Relaxed surfaces of BaAg4Mg (Cmmm)

Miller indices refer to the conventional cell with roughly a = 5.9 Å, b = 10.2 Å, c = 4.7 Å. A slab's termination, or an adsorbate's site, needn't be the most stable one. Unless it was free, the lattice is the bulk crystal's, which may come from another functional.

A (110) slab (12 Ag, 3 Ba and 3 Mg atoms), relaxed in r2SCAN with the first 6 atoms held:
18
Lattice="4.6114 0 0 0 5.8393 0 0 0 29.605" pbc="T T F"
Ag 0 2.889 13.088
Ag 2.306 1.34 13.923
Mg 2.306 4.259 13.923
Ag 0 5.63 14.757
Ba 0 2.68 16.517
Ag 2.306 5.599 16.517
Ag 0 0.06 8.178
Mg 2.306 1.582 8.627
Ag 2.306 4.512 8.927
Ag 0 2.937 9.426
Ba 0 0.005 11.339
Ag 2.306 2.892 11.316
Ag 0 5.567 18.321
Mg 2.306 1.097 19.105
Ag 2.306 4.067 19.095
Ag 0 2.526 19.869
Ag 2.306 2.488 21.516
Ba 0 5.408 21.809

A (100) slab (40 Ag, 10 Ba and 10 Mg atoms), relaxed in r2SCAN:
60
Lattice="9.2227 0 0 0 9.9745 0 0 0 30.9867" pbc="T T F"
Ag 6.917 2.389 8.264
Ag 2.306 7.586 8.264
Ba 0 0 9.214
Ba 4.611 0 9.214
Mg 2.306 4.903 9.323
Mg 6.917 5.071 9.323
Ag 4.643 3.462 9.609
Ag 9.191 3.462 9.609
Ag 0.032 6.513 9.609
Ag 4.58 6.513 9.609
Ag 2.306 2.453 10.889
Ag 6.917 7.521 10.889
Ag 6.917 2.544 11.055
Ag 2.306 7.43 11.055
Mg 6.917 0.008 12.389
Ag 0.017 1.578 12.386
Ag 4.594 1.578 12.386
Ag 4.629 8.396 12.386
Ag 9.205 8.396 12.386
Mg 2.306 9.966 12.389
Ba 0 4.987 12.499
Ba 4.611 4.987 12.499
Ag 2.306 2.474 13.97
Ag 6.917 2.471 13.978
Ag 2.306 7.503 13.978
Ag 6.917 7.5 13.97
Ba 0 0 15.493
Ba 4.611 0 15.493
Ag 4.613 3.367 15.493
Ag 9.221 3.367 15.493
Mg 2.306 4.984 15.493
Mg 6.917 4.99 15.493
Ag 0.001 6.608 15.493
Ag 4.61 6.608 15.493
Ag 2.306 2.474 17.016
Ag 6.917 2.471 17.009
Ag 2.306 7.503 17.009
Ag 6.917 7.5 17.016
Ba 0 4.987 18.487
Ba 4.611 4.987 18.487
Mg 6.917 0.008 18.597
Ag 0.017 1.578 18.6
Ag 4.594 1.578 18.6
Ag 4.629 8.396 18.6
Ag 9.205 8.396 18.6
Mg 2.306 9.966 18.597
Ag 6.917 2.544 19.931
Ag 2.306 7.43 19.931
Ag 2.306 2.453 20.098
Ag 6.917 7.521 20.098
Ag 4.643 3.462 21.378
Ag 9.191 3.462 21.378
Ag 0.032 6.513 21.378
Ag 4.58 6.513 21.378
Mg 2.306 4.903 21.664
Mg 6.917 5.071 21.664
Ba 0 0 21.773
Ba 4.611 0 21.773
Ag 6.917 2.389 22.722
Ag 2.306 7.586 22.722

A (201) slab (40 Ag, 10 Ba and 10 Mg atoms), relaxed in r2SCAN:
60
Lattice="7.4406 0 0 -1.51 14.8044 0 0 0 28.4827" pbc="T T F"
Mg -1.344 14.621 8.154
Ba 1.45 12.044 8.882
Ba 2.114 4.906 8.972
Ag -0.059 2.306 9.347
Ag 4.548 7.303 9.257
Ag -0.825 9.523 9.265
Ag 2.455 0.891 9.351
Ag 5.899 4.816 9.366
Ag 1.797 8.432 9.383
Ag 5.304 12.212 9.366
Ag 3.631 14.585 9.373
Mg 4.778 2.372 10.346
Mg 4.087 9.788 10.413
Ag 2.285 2.607 11.623
Ag 3.595 12.266 11.648
Ag 4.347 4.832 11.704
Ba -0.705 7.358 11.701
Ag 1.574 9.975 11.717
Ba -1.466 14.764 11.703
Ag 3.722 0.017 11.792
Ag -0.376 3.706 11.765
Ag 3.025 7.392 11.753
Ag -1.115 11.04 11.764
Mg 1.9 5.013 12.968
Mg 1.137 12.408 12.957
Ag 0.862 2.581 14.241
Ba 4.583 2.581 14.241
Ag 6.846 5.093 14.23
Ag 1.57 7.487 14.237
Ag 0.107 9.983 14.241
Ba 3.828 9.983 14.241
Ag 6.086 12.48 14.246
Ag 3.451 13.684 14.229
Ag 2.319 0.069 14.253
Ag 4.205 6.283 14.254
Mg 7.266 0.15 15.514
Mg 6.518 7.559 15.525
Ag 2.101 1.457 16.718
Ag 5.443 5.145 16.691
Ag 1.33 8.927 16.719
Ag 4.631 12.575 16.73
Ag 4.819 0.33 16.779
Ba 1.681 5.202 16.78
Ag 4.06 7.701 16.834
Ag 6.081 9.992 16.766
Ba 0.919 12.609 16.781
Ag 6.88 2.556 16.859
Mg 4.387 2.79 18.136
Mg 3.568 10.179 18.07
Ag 3.267 0.346 19.117
Ag 1.784 2.857 19.135
Ag 6.711 4.271 19.131
Ag 4.025 5.382 19.11
Ag 2.352 7.755 19.117
Ag 5.858 11.535 19.1
Ag 1.04 10.444 19.218
Ag 3.107 12.663 19.226
Ba 7.051 0.257 19.51
Ba 6.205 7.923 19.6
Mg 1.558 5.346 20.329
